Relaxed structures: amorphous In88W12 oxide

A learned potential made each cell by melting and quenching, and DFT then relaxed it at 0 K.

A cell of the glass, with its volume free (In32O63W5), relaxed in r2SCAN+rVV10:
100
Lattice="10.9149 0 0 0 10.9149 0 0 0 10.9149" pbc="T T T"
In 10.704 2.068 0.064
O 7.472 9.441 0.134
O 8.5 5.995 0.252
O 6.706 1.155 0.432
O 3.749 5.814 0.504
O 9.347 0.447 0.606
O 3.691 1.585 0.724
O 6.174 4.399 0.859
In 2.941 7.696 0.946
O 1.102 6.188 1.093
O 6.036 7.272 1.067
O 1.444 3.103 1.384
O 10.019 8.178 1.361
O 3.865 9.733 1.438
In 8.064 7.71 1.485
O 9.628 2.944 1.63
In 10.696 10.168 1.673
In 8.077 4.417 1.847
O 1.42 8.867 2.029
In 8.184 1.138 2.203
O 1.571 0.648 2.295
In 4.841 5.458 2.313
O 3.845 3.569 2.44
In 5.432 8.851 2.405
W 2.939 2.022 2.451
O 9.647 5.437 2.87
In 0.572 7.081 2.897
O 3.947 7.319 2.856
In 0.122 3.703 3.017
O 7.363 2.798 3.091
O 6.463 0.093 3.25
O 7.251 8.405 3.23
O 9.359 10.652 3.34
O 6.691 5.585 3.438
O 3.999 1.011 3.519
In 2.516 9.931 3.451
O 1.905 2.657 4.09
O 0.981 5.291 4.21
O 10.11 7.899 4.241
O 4.411 9.466 4.309
O 10.037 2.501 4.542
O 1.889 8.019 4.525
O 4.4 5.289 4.578
In 8.47 9.22 4.683
W 5.548 0.033 4.805
In 9.803 5.876 4.943
In 8.03 2.626 5.052
In 3.685 7.289 5.12
O 1.433 10.589 5.196
In 2.627 4.297 5.339
W 6.583 5.732 5.272
O 8.205 4.645 5.35
In 0.599 1.587 5.57
O 6.264 1.618 5.585
O 7.997 6.995 5.736
In 0.408 8.636 5.828
O 6.609 9.845 5.786
O 5.629 7.207 5.901
O 4.178 0.407 6.115
O 6.061 4.534 6.525
O 9.479 9.36 6.589
O 1.092 3.462 6.693
O 10.67 6.574 6.737
O 2.844 5.894 6.86
O 3.734 3.085 6.977
O 3.732 8.659 7.023
In 2.597 10.437 7.106
O 8.408 2.537 7.176
In 5.147 1.592 7.509
O 0.861 0.855 7.577
In 8.956 7.522 7.672
In 5.664 8.43 7.707
O 1.21 8.98 7.729
In 0.277 4.899 7.921
In 4.461 4.859 7.949
O 9.074 5.006 8.315
In 2.181 2.413 8.384
In 2.577 7.436 8.43
W 7.99 3.534 8.595
O 7.197 7.529 8.695
O 3.44 0.708 8.762
In 10.688 10.194 8.768
O 4.648 6.737 8.865
O 5.996 10.301 8.885
O 8.739 0.113 8.967
O 6.458 2.034 9.001
O 6.457 4.519 9.065
O 9.978 8.284 9.33
O 1.207 6.057 9.381
O 0.759 3.389 9.595
O 3.659 3.63 9.621
O 8.834 2.862 9.97
W 7.307 10.869 10.031
O 2.685 8.713 10.081
In 6.321 6.273 10.22
O 0.839 0.201 10.448
In 10.482 6.836 10.685
In 2.946 10.708 10.678
In 5.308 2.781 10.777
In 2.142 4.608 10.905
